Relaxed surfaces of HfZrN (Cmmm)

Miller indices refer to the conventional cell with roughly a = 7.6 Å, b = 7.6 Å, c = 3.3 Å. A slab's termination, or an adsorbate's site, needn't be the most stable one. Unless it was free, the lattice is the bulk crystal's, which may come from another functional.

A (310) slab (20 Hf, 20 N and 20 Zr atoms), relaxed in r2SCAN:
60
Lattice="6.552 0 0 0 12.0972 0 0 0 26.9211" pbc="T T F"
N 4.914 1.022 8.434
Zr 1.638 3.048 8.497
Zr 4.914 3.084 8.471
N 0.032 4.484 8.539
N 3.244 4.484 8.539
Hf 0.004 8.864 8.544
Hf 3.272 8.864 8.544
Hf 0.047 0 8.856
Hf 3.229 0 8.856
Zr 1.638 6.093 8.925
Zr 4.914 6.101 8.933
N 1.638 8.246 9.791
N 4.914 8.246 9.783
Zr 4.914 10.333 10.817
Zr 1.638 10.356 10.816
Hf 3.278 4.23 10.895
Hf 6.55 4.23 10.895
N 3.293 11.964 11.006
N 6.535 11.964 11.006
Zr 1.638 1.451 11.284
Zr 4.914 1.457 11.258
Hf 3.277 7.616 11.257
Hf 6.551 7.616 11.257
N 1.638 3.58 12.265
N 4.914 3.567 12.276
Zr 1.638 5.716 13.2
Zr 4.914 5.709 13.197
Hf 3.279 11.653 13.251
Hf 6.549 11.653 13.251
N 0 7.284 13.461
N 3.276 7.284 13.461
Hf 0.003 2.916 13.67
Hf 3.273 2.916 13.67
Zr 1.638 8.86 13.725
Zr 4.914 8.853 13.722
N 1.638 11.002 14.645
N 4.914 10.989 14.656
Zr 4.914 1.021 15.637
Zr 1.638 1.015 15.663
Hf 0.001 6.953 15.664
Hf 3.275 6.953 15.664
N 0.017 2.605 15.915
N 3.259 2.605 15.915
Hf 0.002 10.339 16.026
Hf 3.274 10.339 16.026
Zr 1.638 4.236 16.104
Zr 4.914 4.213 16.105
N 1.638 6.323 17.138
N 4.914 6.323 17.13
Zr 1.638 8.468 17.988
Zr 4.914 8.476 17.996
Hf 3.323 2.472 18.065
Hf 6.505 2.472 18.065
Hf 3.28 5.705 18.377
Hf 6.548 5.705 18.377
N 3.308 10.085 18.382
N 6.52 10.085 18.382
Zr 4.914 11.521 18.424
N 1.638 1.45 18.487
Zr 1.638 11.485 18.451

A (310) slab (10 Hf, 10 N and 10 Zr atoms), relaxed in r2SCAN with the first 10 atoms held:
30
Lattice="3.276 0 0 0 12.0972 0 0 0 26.2156" pbc="T T F"
N 1.638 10.927 11.563
Zr 1.638 0.985 12.268
Hf 0 6.592 12.487
N 0 2.472 12.755
Hf 0 10.449 13.023
Zr 1.638 3.959 13.242
N 1.638 6.114 13.947
Zr 1.638 8.269 14.653
Hf 0 1.779 14.871
N 0 9.756 15.139
Zr 1.638 10.404 7.734
Hf 0 4.112 7.826
N 0 11.857 7.88
Hf 0 7.614 8.243
Zr 1.638 1.363 8.3
N 1.638 3.559 9.092
Zr 1.638 5.699 9.968
Hf 0 11.48 10.137
N 0 7.267 10.366
Hf 0 3.036 10.586
Zr 1.638 8.779 10.748
Hf 0 5.552 15.361
Zr 1.638 11.315 15.466
N 1.638 1.304 16.377
Zr 1.638 3.475 17.136
Hf 0 9.464 17.364
Hf 0 0.73 17.643
N 0 5.042 17.63
Zr 1.638 6.486 17.802
N 1.638 8.521 18.11

A (100) slab (8 Hf, 8 N and 8 Zr atoms), relaxed in r2SCAN:
24
Lattice="3.276 0 0 0 7.6647 0 0 0 29.3625" pbc="T T F"
Hf 0 0 7.659
N 1.638 0 9.038
Zr 1.638 2.301 9.023
N 0 3.832 9.011
Zr 1.638 5.364 9.023
Hf 0 0 10.585
Hf 0 3.832 11.276
N 0 0 12.8
Zr 1.638 1.564 12.797
N 1.638 3.832 12.798
Zr 1.638 6.101 12.797
Hf 0 3.832 14.329
Hf 0 0 15.033
N 1.638 0 16.565
Zr 1.638 2.269 16.565
N 0 3.832 16.562
Zr 1.638 5.396 16.565
Hf 0 0 18.086
Hf 0 3.832 18.777
Zr 1.638 1.531 20.34
N 1.638 3.832 20.325
Zr 1.638 6.134 20.34
N 0 0 20.351
Hf 0 3.832 21.703

A (010) slab (8 Hf, 8 N and 8 Zr atoms), relaxed in r2SCAN:
24
Lattice="3.276 0 0 0 7.526 0 0 0 29.6262" pbc="T T F"
Zr 1.638 0 7.664
Hf 0 2.257 9.038
N 1.638 3.763 8.974
Hf 0 5.269 9.038
N 0 0 9.107
Zr 1.638 0 10.644
Zr 1.638 3.763 11.336
N 1.638 0 12.906
Hf 0 1.536 12.91
N 0 3.763 12.88
Hf 0 5.99 12.91
Zr 1.638 3.763 14.45
Zr 1.638 0 15.176
N 0 0 16.746
Hf 0 2.227 16.716
N 1.638 3.763 16.72
Hf 0 5.299 16.716
Zr 1.638 0 18.29
Zr 1.638 3.763 18.982
N 0 3.763 20.519
Hf 0 1.506 20.588
Hf 0 6.02 20.588
N 1.638 0 20.652
Zr 1.638 3.763 21.962

A (021) slab (20 Hf, 20 N and 20 Zr atoms), relaxed in r2SCAN:
60
Lattice="6.2912 0 0 -2.7119 12.0626 0 0 0 27.4509" pbc="T T F"
N 3.224 2.412 8.009
Zr 0.022 4.651 8.607
N 1.755 5.961 8.614
Zr 1.797 10.605 8.611
N 3.513 11.976 8.597
Hf 3.158 4.279 8.827
Hf -1.372 10.284 8.849
Zr 1.711 1.294 8.897
Hf 4.947 1.716 8.866
Hf 0.479 7.746 8.913
Zr 3.536 7.383 8.997
N 4.896 3.621 10.001
N 0.396 9.66 10.006
Zr 1.687 5.919 11.037
Zr 3.492 11.917 11.014
N 1.732 1.281 11.168
Hf 0.375 3.022 11.23
Hf 4.839 5.53 11.203
N 3.51 7.299 11.226
Hf 0.353 11.571 11.168
Hf 2.143 9.047 11.256
Zr 3.507 2.643 11.528
Zr -1.01 8.676 11.465
N 0.302 4.918 12.496
N 2.095 10.952 12.493
Zr 1.616 1.159 13.495
Zr 3.415 7.199 13.505
Hf 4.768 0.766 13.699
N 3.412 2.546 13.725
Hf 0.265 6.818 13.702
N -1.09 8.578 13.725
Hf 3.846 10.338 13.748
Hf 2.055 4.327 13.752
Zr 0.697 9.956 13.946
Zr 5.207 3.934 13.956
N 0.231 0.175 14.954
N 2.016 6.204 14.958
Zr 3.317 2.45 15.923
Zr -1.17 8.48 15.985
Hf 0.158 2.071 16.221
Hf 1.969 8.109 16.195
N 0.602 9.856 16.224
Hf -0.727 11.625 16.247
N 5.092 3.812 16.283
Hf 3.759 5.585 16.283
Zr 0.62 5.239 16.437
Zr 2.425 11.236 16.414
N 1.928 1.472 17.449
N 3.716 7.496 17.445
Hf 3.633 9.409 18.538
Zr 0.576 9.773 18.454
Hf 3.665 0.814 18.624
Hf 1.877 3.377 18.585
Zr 5.112 3.799 18.554
Hf -0.807 6.871 18.601
Zr 0.51 0.442 18.844
Zr 2.315 6.55 18.839
N 2.356 11.195 18.837
N 0.599 5.18 18.854
N 3.599 2.681 19.442
